Relaxed structures from a DFT study of these cases:
- bulk monoclinic (P21/c) ZrO2; clamped to the polar phase's lattice in its (001) plane, twofold axis a along the polar phase's long axis
- bulk hcp Ru; stress-free
- a shorted capacitor of monoclinic (P21/c) ZrO2 (001) between Ru(0001) electrodes; 8 cation planes thick, clamped to the polar phase's lattice, twofold axis a along the polar phase's long axis, hcp Ru strained to fit the film, abrupt single-domain model

They can include metastable forms, forms that only their symmetry keeps from distorting, and reference structures, such as a clean host or a free molecule. Many lattices were held, and may come from another functional. Learned potentials proposed many of the starting structures, and made any amorphous part.

A periodic stack of film and electrode (96 O, 78 Ru and 48 Zr atoms), relaxed in r2SCAN+rVV10 with its third lattice vector free:
222
Lattice="5.2694 5.0591 0 -5.2694 10.1181 0 -1.2463 2.0045 34.5886" pbc="T T T"
Zr -2.484 7.47 0.11
Zr -2.376 12.544 0.074
O 1.718 4.005 0.497
O 1.648 8.987 0.486
O -3.623 9.051 0.528
O -1.319 5.9 1.014
O 3.951 5.903 0.965
O -1.299 10.942 0.991
O 1.27 6.358 1.406
O -4.011 11.444 1.366
O 1.255 11.386 1.392
O -1.654 3.189 1.942
O -1.701 8.229 2.034
O -1.692 13.27 2.03
Zr -2.848 9.93 2.346
Zr 2.426 9.897 2.343
Zr 2.438 4.861 2.356
Zr -0.195 2.017 2.723
Zr -0.2 7.061 2.742
Zr -0.188 12.113 2.741
O 0.925 3.694 3.072
O -4.341 8.742 3.085
O 0.936 8.731 3.086
O -1.324 5.5 3.709
O 3.959 5.515 3.699
O -1.317 10.563 3.712
O 1.404 5.994 3.998
O 1.402 11.049 3.992
O -3.866 11.063 3.979
O -0.847 2.745 4.673
O -0.825 7.783 4.704
O -0.827 12.848 4.703
Zr 0.256 4.46 4.979
Zr 0.257 9.515 4.983
Zr 0.261 14.575 4.975
Zr -2.387 6.648 5.378
Zr 2.884 6.653 5.379
Zr -2.384 11.71 5.376
O 1.808 3.314 5.662
O -3.453 8.377 5.664
O 1.812 8.375 5.671
O -1.25 5.1 6.368
O 4.019 5.101 6.361
O -1.25 10.158 6.369
O 1.294 5.606 6.606
O -3.976 10.666 6.599
O 1.293 10.665 6.606
O -1.775 7.375 7.344
O 3.502 7.379 7.337
O -1.775 12.434 7.341
Zr 2.435 4.056 7.6
Zr -2.832 9.116 7.601
Zr 2.437 9.117 7.604
Zr -0.195 1.188 8.002
Zr -0.196 6.249 8.004
Zr -0.197 11.308 8.005
O 0.857 2.93 8.264
O 0.859 7.989 8.268
O 0.856 13.05 8.264
O -1.337 4.699 9
O 3.932 4.698 8.997
O -1.337 9.757 9.001
O 1.391 5.209 9.224
O -3.878 10.269 9.223
O 1.392 10.269 9.228
O -0.804 1.918 9.958
O -0.802 6.977 9.961
O -0.8 12.035 9.962
Zr 0.251 3.658 10.221
Zr 0.249 8.719 10.223
Zr 0.251 13.777 10.22
Zr 2.886 5.85 10.621
Zr -2.382 5.851 10.625
Zr -2.383 10.91 10.624
O -3.436 7.595 10.883
O 1.825 7.59 10.888
O -3.436 12.654 10.88
O -1.237 4.304 11.619
O -1.236 9.363 11.625
O -1.236 14.422 11.619
O 1.307 4.811 11.855
O -3.963 9.871 11.855
O 1.307 9.869 11.863
O -1.752 6.596 12.564
O 3.513 6.594 12.555
O -1.762 11.651 12.563
Zr -2.826 8.321 12.848
Zr 2.444 8.319 12.846
Zr -2.823 13.383 12.847
Zr -0.197 5.453 13.244
Zr -5.468 10.517 13.241
Zr -0.202 10.514 13.249
O 0.881 2.133 13.516
O 0.904 7.171 13.549
O 0.883 12.244 13.519
O -1.344 3.919 14.227
O -1.343 8.969 14.244
O -1.341 14.041 14.234
O 1.387 4.415 14.513
O -3.892 9.47 14.51
O 1.372 9.458 14.525
O 4.399 6.241 15.139
O -0.863 11.289 15.141
O -0.861 6.218 15.153
Zr 0.261 2.857 15.48
Zr 0.257 7.898 15.501
Zr 0.25 12.98 15.483
Zr -2.375 5.053 15.867
Zr 2.907 5.076 15.881
Zr -2.361 10.106 15.876
O -3.512 6.765 16.19
O -3.503 11.81 16.184
O 1.719 6.728 16.28
O -1.207 3.558 16.818
O -1.191 13.705 16.835
O -1.195 8.592 16.854
O 1.381 4.019 17.207
O -3.907 9.094 17.232
O 1.383 9.072 17.259
O -1.654 5.914 17.724
O 3.685 5.986 17.737
O -1.591 10.981 17.698
Zr -2.83 7.492 18.148
Zr -2.729 12.565 18.113
Zr 2.451 7.499 18.23
Zr -0.161 4.772 18.395
Zr -0.159 9.789 18.476
Zr -0.135 14.95 18.493
O 0.863 11.515 18.848
O 0.839 6.432 18.941
O -4.234 11.537 18.917
O -1.714 13.855 19.348
O -1.476 3.573 19.393
O -1.791 8.771 19.381
Ru 0.251 6.024 21.041
Ru 0.987 11.387 20.992
Ru -3.562 11.678 21.01
Ru -0.225 3.202 21.102
Ru 2.199 4.308 21.063
Ru -2.256 4.728 21.079
Ru -1.821 7.539 21.112
Ru 0.644 8.688 21.115
Ru -3.939 9.036 21.125
Ru -1.459 10.15 21.125
Ru -1.041 12.963 21.133
Ru 2.624 7.088 21.218
Ru -0.67 15.678 21.24
Ru 0.684 4.482 23.129
Ru -1.338 6.014 23.124
Ru 1.488 9.934 23.138
Ru -0.53 11.462 23.138
Ru -2.584 13.003 23.143
Ru -1.755 3.309 23.198
Ru 1.076 7.205 23.243
Ru -3.368 7.568 23.154
Ru -0.938 8.751 23.224
Ru -2.981 10.307 23.191
Ru -4.987 11.884 23.193
Ru -0.127 14.173 23.209
Ru 3.077 5.609 23.255
Ru -0.241 3.199 25.328
Ru -2.272 4.76 25.32
Ru 0.16 5.911 25.349
Ru 2.589 7.078 25.348
Ru -1.868 7.45 25.32
Ru 0.567 8.645 25.333
Ru -3.892 9.01 25.323
Ru -1.471 10.193 25.327
Ru 0.969 11.369 25.309
Ru -3.489 11.749 25.31
Ru -1.07 12.9 25.335
Ru -3.1 14.449 25.33
Ru -0.652 15.641 25.342
Ru -1.773 3.276 27.477
Ru 0.66 4.469 27.488
Ru 3.093 5.609 27.502
Ru -1.369 6.006 27.46
Ru 1.064 7.157 27.49
Ru -3.376 7.589 27.481
Ru -0.967 8.719 27.481
Ru 1.473 9.899 27.462
Ru -2.989 10.287 27.497
Ru -0.556 11.455 27.469
Ru -5.007 11.842 27.482
Ru -2.587 13.028 27.487
Ru -0.14 14.193 27.475
Ru -0.27 3.165 29.585
Ru -2.284 4.712 29.571
Ru 0.547 8.607 29.608
Ru -1.492 10.148 29.615
Ru 0.983 11.367 29.557
Ru -3.496 11.73 29.617
Ru -1.084 12.919 29.602
Ru 0.129 5.904 29.687
Ru 2.575 7.043 29.671
Ru -1.892 7.433 29.681
Ru -3.894 9.034 29.668
Ru -3.109 14.47 29.659
Ru -0.677 15.632 29.671
Ru 1.435 9.884 31.593
Ru -0.542 11.415 31.569
Ru -1.853 3.229 31.699
Ru 0.611 4.378 31.697
Ru 1.051 7.188 31.731
Ru -3.409 7.606 31.745
Ru -0.986 8.711 31.708
Ru -5.02 11.882 31.683
Ru -2.54 13.001 31.688
Ru -0.165 14.13 31.677
Ru -1.459 5.894 31.77
Ru -2.917 10.355 31.799
Ru -2.192 15.709 31.815
O 0.284 8.363 33.412
O -4.648 13.259 33.427
O 0.518 13.249 33.465
O -2.024 5.494 33.873
O -2.232 10.508 33.887
O -2.05 15.587 33.959
Zr -1.048 12.143 34.321
Zr -6.294 12.252 34.331
Zr -1.022 7.154 34.416
Zr 1.64 9.478 34.582
